Relaxed point defects in PdSnTe (P213)

Each is one defect in a periodic cell, named by the atoms that it adds and removes. Nearby atoms may have rearranged, and its site needn't be the most stable one. Unless it was free, the lattice is the bulk crystal's, which may come from another functional.

One interstitial H atom (HPd16Sn16Te16), relaxed in r2SCAN with the lattice free:
49
Lattice="-6.5794 -6.5794 -6.5864 -6.5724 -6.5724 6.5724 -6.5794 6.5864 6.5794" pbc="T T T"
Pd -6.602 -3.295 -3.267
Sn -7.414 -5.757 -2.472
Te -9.019 -9.008 -2.445
Te -9.032 -2.438 -2.447
Te -10.721 -5.732 -0.858
Sn -5.755 -2.466 -0.821
Pd -9.877 -9.84 -0.004
Pd -13.167 -6.601 0.005
Pd -9.901 -3.302 -0.001
Pd -3.306 -3.277 0.011
Pd -0.021 -0.013 -0.013
Sn -9.029 -0.877 0.715
Sn -9.026 -7.397 0.82
Sn -2.47 -0.824 0.823
Te -7.437 -4.152 0.851
Te -14.019 -4.137 0.856
H -8.882 0.998 2.293
Sn -10.749 -10.583 2.432
Te -12.31 -7.421 2.436
Te -5.738 -0.855 2.423
Te -12.295 -0.831 2.424
Sn -10.697 -4.114 2.461
Sn -4.117 -4.112 2.46
Pd -9.811 0.068 3.222
Pd -16.435 -6.554 3.271
Pd -9.854 -6.567 3.266
Pd -13.141 -3.28 3.29
Pd -6.57 -3.301 3.297
Pd -3.288 0.017 3.272
Pd -6.561 3.287 3.295
Sn -13.988 -5.726 4.1
Sn -7.405 -5.75 4.108
Te -9.014 -2.415 4.121
Te -9.012 4.142 4.146
Sn -7.304 0.851 4.167
Te -17.307 -5.705 5.721
Te -10.723 -5.719 5.711
Sn -5.759 -2.468 5.745
Sn -12.318 -2.438 5.728
Te -10.71 0.866 5.706
Sn -5.768 4.124 5.756
Pd -13.164 -6.577 6.544
Pd -9.879 -3.262 6.57
Pd -13.16 0 6.552
Te -13.995 -4.116 7.406
Te -7.445 -4.14 7.427
Sn -9.05 -0.817 7.405
Sn -10.69 -4.109 9.016
Te -12.301 -0.844 9.009
